Relaxed surfaces of Cu2CdSnTeSe3 (Cm)

Miller indices refer to the conventional cell with roughly a = 8.5 Å, b = 8.5 Å, c = 7.2 Å, beta = 125.3°. A slab's termination, or an adsorbate's site, needn't be the most stable one. Unless it was free, the lattice is the bulk crystal's, which may come from another functional.

A (041) slab (6 Cd, 12 Cu, 18 Se, 6 Sn and 6 Te atoms), relaxed in r2SCAN+rVV10 with the first 19 atoms held:
48
Lattice="8.3851 0 0 -4.0903 12.3641 0 0 0 25.7136" pbc="T T F"
Se 6.349 5.892 10.652
Sn 2.035 1.243 11.141
Cd 6.382 1.202 11.126
Se 0.045 2.792 11.698
Te 4.2 2.848 11.718
Cu 0.116 10.287 12.054
Cu 4.308 10.214 12.259
Se -1.985 11.406 12.51
Se 2.208 11.366 12.62
Sn -2.107 6.718 13.109
Cd 2.241 6.676 13.094
Te 0.058 8.322 13.686
Se 4.289 8.267 13.666
Cu 0.065 3.398 14.022
Cu 4.257 3.324 14.227
Se 6.349 4.516 14.478
Se 2.157 4.477 14.588
Cd -1.9 12.151 15.062
Sn 2.137 12.192 15.077
Sn 6.094 2.814 6.819
Te -0.212 4.604 7.648
Se 4.299 4.528 7.742
Cd 2.113 3.225 7.98
Se 6.213 0.685 8.528
Se 2.083 0.611 8.615
Sn 2.037 7.935 8.64
Cu 4.207 12.041 8.788
Cu 0.111 11.89 8.865
Se 0.249 9.708 9.716
Te 4.083 9.708 9.721
Cd -1.937 8.369 9.786
Cu 4.182 4.874 10.097
Cu 0.084 4.727 10.194
Se 2.1 6.03 10.551
Se 4.221 1.387 15.595
Te 0.025 1.453 15.631
Cu 4.343 9.002 15.985
Cu 0.109 8.902 16.182
Se -1.959 9.989 16.481
Se 2.216 10.052 16.461
Sn 2.137 5.465 17.016
Cd 6.406 5.291 17.108
Se 0.106 6.886 17.535
Cu 4.26 2.584 17.612
Te 4.275 7.042 17.691
Cu 0.016 2.697 17.807
Se 2.173 3.297 18.4
Se 6.289 3.085 18.532

A (130) slab (4 Cd, 8 Cu, 12 Se, 4 Sn and 4 Te atoms), relaxed in r2SCAN+rVV10 with the first 13 atoms held:
32
Lattice="7.1411 0 0 0.1531 11.0673 0 0 0 24.3377" pbc="T T F"
Cu 4.863 7.059 10.466
Se 7.064 8.014 10.802
Cd 5.858 3.18 11.024
Te 1.408 3.887 11.313
Cu 0.153 10.303 11.556
Se 2.201 0.153 11.984
Sn 1.274 6.436 12.353
Se 3.769 7.052 12.605
Cu 2.431 2.316 13.048
Se 4.632 3.271 13.383
Cd 3.58 9.504 13.606
Te 6.271 10.211 13.894
Cu 4.863 5.56 14.137
Se 1.326 5.414 7.209
Sn 6.473 3.82 7.662
Se 2.489 1.731 7.983
Cu 0.299 1.547 8.582
Te 3.96 8.638 8.596
Cd 1.526 7.364 8.841
Cu 2.378 3.996 8.882
Se 4.706 4.893 9.343
Sn 3.418 0.074 9.699
Se 5.945 0.685 10.096
Se 7.172 6.564 14.634
Sn 5.925 1.698 14.906
Cu 0.854 8.806 15.095
Se 1.265 2.302 15.183
Cd 1.778 4.853 15.56
Cu 2.864 0.813 16.141
Se 2.784 9.565 16.096
Te 4.237 4.911 16.723
Se 4.504 2.231 17.034

A (10-1) slab (4 Cd, 8 Cu, 12 Se, 4 Sn and 4 Te atoms), relaxed in r2SCAN+rVV10 with the first 16 atoms held:
32
Lattice="7.2009 0 0 0 8.3652 0 0 0 25.5466" pbc="T T F"
Se 6.953 2.033 10.577
Se 6.953 6.332 10.577
Te 3.664 0 10.838
Se 3.638 4.183 10.773
Cd 1.066 4.183 11.431
Sn 1.01 0 11.582
Cu 4.745 2.2 11.556
Cu 4.745 6.165 11.556
Se 4.483 2.15 13.964
Se 4.483 6.216 13.964
Se 1.167 0 14.16
Te 1.193 4.183 14.225
Cd 5.796 0 14.818
Cu 2.275 1.983 14.943
Cu 2.275 6.383 14.943
Sn 5.74 4.183 14.969
Se 6.244 0 7.287
Se 2.27 2.146 7.285
Te 6.184 4.183 7.28
Se 2.27 6.22 7.285
Cd 3.723 0 7.942
Cu 0.013 1.966 8.144
Cu 0.013 6.399 8.144
Sn 3.553 4.183 8.153
Se 2.033 1.913 17.35
Se 2.033 6.452 17.35
Cd 3.18 4.183 17.625
Se 5.821 4.183 17.604
Te 5.657 0 17.687
Cu 6.94 2.126 17.658
Cu 6.94 6.239 17.658
Sn 3.057 0 18.958

A (100) slab (4 Cd, 8 Cu, 12 Se, 4 Sn and 4 Te atoms), relaxed in r2SCAN+rVV10 with the first 16 atoms held:
32
Lattice="7.1411 0 0 0 8.3652 0 0 0 25.6377" pbc="T T F"
Cd 5.858 0 10.641
Cu 2.431 2.2 10.606
Cu 2.431 6.165 10.606
Sn 5.984 4.183 10.742
Te 1.408 0 11.404
Se 1.337 4.183 11.408
Se 4.632 2.15 11.617
Se 4.632 6.216 11.617
Cu 4.863 1.983 14.021
Cu 4.863 6.383 14.021
Cd 1.148 4.183 14.056
Sn 1.274 0 14.157
Se 3.769 0 14.824
Te 3.839 4.183 14.82
Se 7.064 2.033 15.032
Se 7.064 6.332 15.032
Sn 3.42 0 6.691
Cu 7.063 1.911 7.905
Te 6.023 4.183 7.907
Cu 7.063 6.454 7.905
Se 5.774 0 7.972
Cd 3.255 4.183 7.954
Se 2.215 1.877 8.214
Se 2.215 6.488 8.214
Cu 0.172 2.211 17.468
Cu 0.172 6.154 17.468
Cd 3.761 0 17.568
Sn 3.755 4.183 17.607
Se 6.24 4.183 18.314
Te 6.41 0 18.404
Se 2.412 2.151 18.394
Se 2.412 6.214 18.394

A (010) slab (3 Cd, 6 Cu, 9 Se, 3 Sn and 3 Te atoms), relaxed in r2SCAN+rVV10 with the first 8 atoms held:
24
Lattice="7.1411 0 0 -2.2783 6.831 0 0 0 24.9452" pbc="T T F"
Cu 2.431 3.399 11.373
Se 4.632 4.41 11.423
Se 2.201 0.995 11.54
Cu 4.863 6.815 11.59
Sn 3.552 0.12 13.573
Se 6.047 0.786 13.573
Cd 5.858 3.435 13.573
Te 1.408 4.198 13.573
Se 2.117 1.144 7.064
Se 4.675 4.374 7.336
Cu -1.853 6.593 7.736
Cu 2.687 3.218 7.896
Cd 3.24 0.163 9.167
Te 6.008 0.767 9.443
Sn -1.176 3.536 9.361
Se 1.29 4.317 9.444
Se 2.225 0.987 15.618
Cu 4.829 6.805 15.618
Se 4.696 4.392 15.724
Cu 2.486 3.427 15.791
Cd 1.654 6.544 17.219
Se 1.367 4.065 17.796
Te 6.326 0.829 17.906
Sn 5.909 3.661 18.024

A (20-1) slab (3 Cd, 6 Cu, 9 Se, 3 Sn and 3 Te atoms), relaxed in r2SCAN+rVV10 with the first 8 atoms held:
24
Lattice="7.1653 0 0 -2.2823 6.7921 0 0 0 24.9627" pbc="T T F"
Cd 4.685 1.783 11.382
Se 2.159 0.952 11.453
Se 4.669 4.442 11.453
Sn -0.005 5.155 11.538
Cu 1.262 1.802 13.534
Se 1.318 4.204 13.542
Cu 3.576 5.022 13.534
Te 6.089 0.773 13.58
Sn 4.853 1.663 6.99
Se 2.227 1.193 7.256
Se 4.461 4.301 7.256
Cd -0.501 5.511 7.728
Se 6.007 0.833 9.306
Cu 1.117 1.584 9.338
Cu 3.738 5.229 9.338
Te 1.376 4.162 9.354
Se 2.254 0.966 15.56
Se 4.685 4.348 15.56
Sn 4.718 1.76 15.79
Cd 0.139 5.051 15.84
Cu 0.812 1.92 17.158
Cu 3.322 5.411 17.158
Se 5.977 0.854 17.805
Te 1.386 4.155 18.109

A (13-1) slab (4 Cd, 8 Cu, 12 Se, 4 Sn and 4 Te atoms), relaxed in r2SCAN+rVV10 with the first 12 atoms held:
32
Lattice="7.2009 0 0 -0.2114 10.9886 0 0 0 24.4107" pbc="T T F"
Cu 7.186 0.76 10.303
Se 5.822 5.454 10.75
Cd 1.193 4.845 11
Se 0.036 9.541 11.266
Cu 2.244 8.699 11.793
Te 1.066 2.261 12.064
Sn 3.72 1.573 12.347
Se 2.507 6.453 12.663
Cu 4.715 5.484 12.881
Se 3.351 10.178 13.328
Cd 5.924 9.569 13.579
Se 4.978 3.276 13.844
Se -0.047 7.658 7.484
Se 0.646 0.663 7.938
Sn 0.133 3.211 8.118
Cu 1.694 6.497 8.423
Se 2.508 4.351 8.693
Cd 2.863 0.01 9.008
Te 3.261 8.323 9.409
Cu 4.772 3.773 9.487
Sn 6.002 7.857 9.658
Se 4.856 1.469 10.035
Cu -0.02 2.38 14.398
Te 6.019 6.905 14.518
Sn 1.478 6.18 15.042
Se 6.972 0.275 15.483
Cu 3.187 9.815 15.678
Cd 3.405 2.495 15.853
Se 1.169 3.792 15.998
Cu 4.309 7.497 16.104
Se 2.219 7.958 16.771
Te 4.853 0.419 16.998
